Relaxed crystal structures

TiTe (P-6m2), relaxed in r2SCAN+rVV10:
{"group": "P-6m2", "cell": {"a": 3.659, "c": 3.633}, "sites": [["Ti", "1a", 0, 0, 0], ["Te", "1d", "1/3", "2/3", 0.5]]}
